Relaxed structures: GaAs0.25Sb0.75/In0.1875Al0.8125As on InP(001)

Each layer is strained to the substrate's lattice, and an alloy is one quasirandom cell.

A superlattice of the two layers (Al20As30Ga24In4Sb18), relaxed in r2SCAN:
96
Lattice="8.3226 0 0 0 8.3226 0 0 0 35.0662" pbc="T T T"
Ga 0.004 4.167 0.647
Ga 4.153 4.138 0.726
Ga 0.08 8.319 0.733
Ga 4.073 0.025 0.772
As 2.056 0.022 2.229
Sb 6.258 0.014 2.247
Sb 6.27 4.144 2.248
Sb 2.049 4.159 2.252
Ga 1.99 1.996 3.748
Ga 2.072 6.352 3.693
Ga 6.348 2.077 3.841
Ga 6.243 6.242 3.781
As 0.026 2.061 5.272
Sb 4.149 2.065 5.265
Sb 0.018 6.258 5.315
Sb 4.138 6.26 5.313
Ga 0.001 0.117 6.781
Ga 0.016 4.042 6.763
Ga 4.144 4.134 6.846
Ga 4.162 0.029 6.87
Sb 2.06 0.057 8.392
Sb 6.264 0.06 8.392
Sb 2.061 4.102 8.399
Sb 6.259 4.106 8.394
Ga 2.064 6.245 9.867
Ga 6.259 6.26 9.885
Ga 2.079 2.076 10.058
Ga 6.242 2.064 10.077
As 4.144 2.052 11.446
Sb 4.148 6.268 11.442
As 0.015 2.063 11.453
Sb 0.014 6.263 11.451
Ga 4.16 4.046 12.863
Ga 0.001 4.063 12.871
Ga 0.082 0.103 12.96
Ga 4.074 0.118 12.989
Sb 2.082 4.127 14.424
Sb 6.241 4.101 14.433
As 2.058 0.082 14.453
Sb 6.259 0.068 14.473
Ga 2.09 6.349 15.834
Ga 6.222 6.233 15.928
Ga 2.012 2.028 16.004
Ga 6.337 2.099 16.109
Sb 0.022 6.17 17.423
Sb 4.146 2.061 17.546
As 0.037 2.158 17.5
Sb 4.132 6.265 17.487
Al 0.028 4.08 19.039
In 0.001 0.063 19.068
Al 4.136 4.171 19.091
Al 4.16 8.312 19.138
As 6.241 4.149 20.428
As 2.083 4.148 20.476
As 2.172 0.001 20.567
As 6.151 0.002 20.561
Al 6.213 6.213 21.849
Al 2.129 2.091 21.881
Al 6.193 2.101 21.864
Al 2.11 6.221 21.867
As 8.319 2.081 23.117
As 8.319 6.234 23.125
As 4.166 2.091 23.313
As 4.166 6.223 23.288
In -0.001 4.155 24.702
Al 4.162 4.162 24.683
Al 4.164 8.314 24.687
In 8.32 8.322 24.696
As 2.197 4.159 26.152
As 6.126 4.159 26.152
As 2.183 8.319 26.173
As 6.139 8.319 26.174
Al 2.133 2.094 27.513
Al 6.19 2.092 27.51
Al 2.132 6.224 27.513
Al 6.191 6.225 27.51
As 8.32 2.177 28.784
As 8.32 6.14 28.78
As 4.165 2.081 28.946
As 4.165 6.237 28.944
Al 4.168 4.16 30.312
Al 8.315 4.162 30.259
Al 4.162 8.32 30.302
In 8.321 8.317 30.256
As 2.07 4.163 31.646
As 6.251 4.163 31.686
As 2.171 8.318 31.732
As 6.152 8.319 31.74
Al 2.089 2.097 33.028
Al 2.1 6.223 33.044
Al 6.231 2.078 33.063
Al 6.222 6.244 33.078
As 0.017 2.062 34.384
As 4.141 2.083 34.413
As 0.017 6.262 34.38
As 4.142 6.239 34.454
